Relaxed surfaces of BaAgAlZnTe4 (I-4)

Miller indices refer to the conventional cell with roughly a = 7.5 Å, c = 9.0 Å. A slab's termination, or an adsorbate's site, needn't be the most stable one. Unless it was free, the lattice is the bulk crystal's, which may come from another functional.

A (100) slab (3 Ag, 3 Al, 3 Ba, 12 Te and 3 Zn atoms), relaxed in r2SCAN+rVV10 with the first 8 atoms held:
24
Lattice="7.4938 0 0 0 8.9602 0 0 0 26.4864" pbc="T T F"
Te 5.195 7.51 11.647
Te 2.151 1.45 11.795
Al 3.747 0 13.243
Zn 0 2.24 13.243
Ba 3.747 4.48 13.243
Ag 0 6.72 13.243
Te 5.343 1.45 14.691
Te 2.299 7.51 14.84
Te 1.582 2.794 7.779
Te 5.922 5.994 7.83
Al 0.111 4.424 9.126
Ba 7.492 0.035 9.389
Ag 3.486 3.139 9.735
Zn 4.191 5.9 9.699
Te 1.722 5.955 10.618
Te 6.05 3.133 10.896
Te 1.444 3.133 15.591
Te 5.772 5.955 15.869
Ag 4.008 3.139 16.752
Zn 3.303 5.9 16.787
Ba 0.002 0.035 17.097
Al 7.383 4.424 17.36
Te 5.912 2.794 18.708
Te 1.572 5.994 18.656

A (001) slab (3 Ag, 3 Al, 3 Ba, 12 Te and 3 Zn atoms), relaxed in r2SCAN+rVV10 with the first 10 atoms held:
24
Lattice="7.4938 0 0 0 7.4938 0 0 0 29.2404" pbc="T T F"
Zn 3.747 0 12.38
Ag 0 3.747 12.38
Te 5.898 1.448 13.17
Te 1.596 6.046 13.17
Al 0 0 14.62
Ba 3.747 3.747 14.62
Te 1.448 1.596 16.071
Te 6.046 5.898 16.071
Ag 3.747 0 16.86
Zn 0 3.747 16.86
Te 5.569 2.405 8.586
Te 1.925 5.089 8.586
Zn 0 3.747 9.571
Al 3.747 3.747 9.921
Ba 0 0 10.325
Te 2.302 2.199 11.472
Te 5.191 5.295 11.472
Te 5.285 2.29 17.572
Te 2.209 5.203 17.572
Ba 0 0 19.002
Al 3.747 3.747 19.201
Ag 0 3.747 19.953
Te 2.131 2.213 20.489
Te 5.363 5.281 20.489

A (211) slab (4 Ag, 4 Al, 4 Ba, 16 Te and 4 Zn atoms), relaxed in r2SCAN+rVV10 with the first 13 atoms held:
32
Lattice="6.939 0 0 1.7386 11.5508 0 0 0 27.7938" pbc="T T F"
Ba 5.785 10.942 11.824
Te 2.036 5.87 12.02
Te 2.185 10.073 12.154
Te 5.923 2.494 12.644
Zn 3.47 3.646 12.608
Al 2.893 7.902 13.393
Te 5.473 7.699 13.616
Ag 0.577 0.606 14.178
Ba 6.939 4.862 14.963
Te 4.929 11.341 15.159
Te 3.339 3.993 15.293
Zn 6.362 9.117 15.747
Te 1.876 7.965 15.783
Te 6.1 0.592 8.595
Ag 3.325 0.081 8.805
Ba 2.755 5.607 8.822
Te 4.491 8.884 8.825
Te 6.159 4.936 9.012
Zn 2.58 10.433 9.597
Al 6.764 2.635 10.168
Te 2.47 2.33 10.279
Ag 5.556 7.004 10.835
Al 4.041 1.833 16.554
Te 6.621 1.423 16.656
Zn 1.069 3.105 18.129
Ba 3.099 10.255 18.1
Te 6.383 5.051 18.401
Te 6.456 9.382 18.424
Al 7.757 7.18 18.714
Ag 3.532 4.775 18.883
Te 3.189 2.012 19.046
Te 2.974 7.211 19.958

A (310) slab (5 Ag, 5 Al, 5 Ba, 20 Te and 5 Zn atoms), relaxed in r2SCAN+rVV10 with the first 16 atoms held:
40
Lattice="8.9602 0 0 -4.4801 11.8488 0 0 0 28.214" pbc="T T F"
Al 0 0 12.148
Ba 4.48 0 12.148
Te -1.45 6.053 12.64
Te -3.03 9.97 13.205
Ag 2.24 3.555 13.333
Zn 6.72 3.555 13.333
Te 1.45 8.988 13.462
Te 7.51 1.056 14.027
Al 0 7.109 14.518
Ba 4.48 7.109 14.518
Te 3.03 1.313 15.009
Te 1.45 5.231 15.574
Zn -2.24 10.664 15.703
Ag 2.24 10.664 15.703
Te 5.931 4.248 15.831
Te -1.45 8.166 16.396
Te 3.032 3.91 7.783
Te 6.294 6.784 8.625
Te -0.893 11.093 8.722
Zn 2.907 1.668 9.002
Ag 5.914 0.558 9.346
Al 4.656 5.013 9.517
Ba 0.056 4.874 9.708
Ag -2.762 9.271 9.807
Te 3.546 10.615 10.018
Te 5.979 2.992 10.743
Te 1.409 2.012 11.221
Zn 2.973 8.485 11.311
Te 3.089 5.94 11.472
Ba 0.125 2.24 16.864
Al 4.602 2.225 16.904
Zn 2.968 5.533 17.637
Te 3.182 8.131 17.699
Te 6.218 0.426 17.938
Te -2.9 11.129 18.315
Al 5.598 8.576 18.513
Ag 5.538 5.253 18.607
Te 3.367 3.383 18.973
Ba 0.159 9.484 19.049
Te -2.296 7.113 20.281

A (301) slab (5 Ag, 5 Al, 5 Ba, 20 Te and 5 Zn atoms), relaxed in r2SCAN+rVV10 with the first 16 atoms held:
40
Lattice="7.4938 0 0 3.7469 13.9529 0 0 0 29.1362" pbc="T T F"
Al 7.494 10.934 12.233
Te 5.195 4.644 12.712
Zn 3.747 13.092 12.835
Ba 3.747 1.297 13.436
Te 6.046 9.108 13.382
Te 2.151 7.398 13.634
Ag 7.494 3.455 14.038
Te 9.09 11.943 14.018
Al 3.747 5.613 14.64
Te 5.195 13.275 15.119
Zn 7.494 7.77 15.241
Te 2.299 3.787 15.788
Ba 3.747 9.928 15.843
Te 5.898 2.077 16.04
Te 5.343 6.621 16.424
Ag 7.494 12.086 16.444
Te 1.449 1.305 7.655
Te 5.859 4.416 8.587
Ba 3.49 12.508 8.84
Al 7.517 2.551 9.411
Ag 3.258 1.095 9.773
Te 8.967 9.985 10.232
Zn 4.191 3.777 10.427
Te 5.919 0.879 10.815
Ba 7.478 6.681 11.082
Te 5.823 12.726 11.213
Te 1.702 3.461 11.276
Ag 3.425 9.491 12.186
Al 7.55 0.282 17.154
Zn 3.527 1.854 17.162
Te 8.938 7.941 17.442
Te 9.643 12.542 18.194
Ba 7.525 4.685 18.261
Te 5.919 10.618 18.552
Te 1.762 1.253 18.888
Al 7.512 8.704 19.529
Zn 3.479 10.663 19.477
Ag 3.973 7.977 20.45
Te 6.306 6.739 20.7
Te 9.431 9.533 21.188
